Relaxed crystal structures

ZnGa36N36 (P3m1), no spin, relaxed in r2SCAN:
{"group": "P3m1", "cell": {"a": 9.586, "c": 10.543}, "sites": [["Zn", "1a", 0, 0, 0.6281], ["Ga", "3d", 0.1133, 0.8867, 0.0108], ["Ga", "3d", 0.4442, 0.5558, -0.0008], ["Ga", "3d", 0.7774, 0.2226, 0.0014], ["Ga", "3d", 0.1184, 0.8816, 0.4857], ["Ga", "3d", 0.4449, 0.5551, 0.5015], ["Ga", "3d", 0.7763, 0.2237, 0.4977], ["N", "3d", 0.1172, 0.8828, 0.8284], ["N", "3d", 0.4445, 0.5555, 0.812], ["N", "3d", 0.7775, 0.2225, 0.8134], ["N", "3d", 0.1128, 0.8872, 0.3039], ["N", "3d", 0.4448, 0.5552, 0.3148], ["N", "3d", 0.7764, 0.2236, 0.3106], ["Ga", "3d", 0.8907, 0.1093, 0.769], ["Ga", "3d", 0.5553, 0.4447, 0.7501], ["Ga", "3d", 0.2226, 0.7774, 0.7526], ["Ga", "3d", 0.8872, 0.1128, 0.2502], ["Ga", "3d", 0.5554, 0.4446, 0.2488], ["Ga", "3d", 0.2248, 0.7752, 0.2491], ["N", "3d", 0.8883, 0.1117, 0.5456], ["N", "3d", 0.5558, 0.4442, 0.563], ["N", "3d", 0.2231, 0.7769, 0.5638], ["N", "3d", 0.8879, 0.1121, 0.0649], ["N", "3d", 0.5551, 0.4449, 0.0619], ["N", "3d", 0.2249, 0.7751, 0.0654]]}

MgGa36N36 (P3m1), no spin, relaxed in r2SCAN:
{"group": "P3m1", "cell": {"a": 9.627, "c": 10.464}, "sites": [["Mg", "1a", 0, 0, 0.6514], ["Ga", "3d", 0.1112, 0.8888, 0.0011], ["Ga", "3d", 0.4446, 0.5554, 0.0002], ["Ga", "3d", 0.7759, 0.2241, 0.0076], ["Ga", "3d", 0.1176, 0.8824, 0.4909], ["Ga", "3d", 0.4444, 0.5556, 0.4994], ["Ga", "3d", 0.7777, 0.2223, 0.5012], ["N", "3d", 0.1088, 0.8912, 0.8091], ["N", "3d", 0.4445, 0.5555, 0.8119], ["N", "3d", 0.7715, 0.2285, 0.8194], ["N", "3d", 0.1118, 0.8882, 0.3075], ["N", "3d", 0.444, 0.556, 0.3121], ["N", "3d", 0.7783, 0.2217, 0.314], ["Ga", "3d", 0.877, 0.123, 0.7652], ["Ga", "3d", 0.5548, 0.4452, 0.7507], ["Ga", "3d", 0.2223, 0.7777, 0.7498], ["Ga", "3d", 0.8884, 0.1116, 0.2488], ["Ga", "3d", 0.5552, 0.4448, 0.2534], ["Ga", "3d", 0.2233, 0.7767, 0.2474], ["N", "3d", 0.8907, 0.1093, 0.5652], ["N", "3d", 0.5554, 0.4446, 0.5632], ["N", "3d", 0.2236, 0.7764, 0.5619], ["N", "3d", 0.8886, 0.1114, 0.0607], ["N", "3d", 0.5549, 0.4451, 0.0661], ["N", "3d", 0.2224, 0.7776, 0.06]]}
